Relaxed crystal structures

TcCo2Al4 (R-3m), relaxed in r2SCAN:
{"group": "R-3m", "cell": {"a": 4.115, "c": 19.457}, "sites": [["Tc", "3a", 0, 0, 0], ["Co", "6c", 0, 0, 0.2565], ["Al", "6c", 0, 0, 0.1321], ["Al", "6c", 0, 0, 0.3876]]}

NbCo2Al4 (R-3m), relaxed in r2SCAN:
{"group": "R-3m", "cell": {"a": 4.121, "c": 20.094}, "sites": [["Nb", "3a", 0, 0, 0], ["Co", "6c", 0, 0, 0.2565], ["Al", "6c", 0, 0, 0.1349], ["Al", "6c", 0, 0, 0.3989]]}

TcCo2Ga4 (R-3m), relaxed in r2SCAN:
{"group": "R-3m", "cell": {"a": 4.114, "c": 19.641}, "sites": [["Tc", "3a", 0, 0, 0], ["Co", "6c", 0, 0, 0.2564], ["Ga", "6c", 0, 0, 0.1329], ["Ga", "6c", 0, 0, 0.3867]]}

VCo2Ga4 (R-3m), relaxed in r2SCAN:
{"group": "R-3m", "cell": {"a": 4.088, "c": 19.542}, "sites": [["V", "3a", 0, 0, 0], ["Co", "6c", 0, 0, 0.2575], ["Ga", "6c", 0, 0, 0.1327], ["Ga", "6c", 0, 0, 0.3883]]}
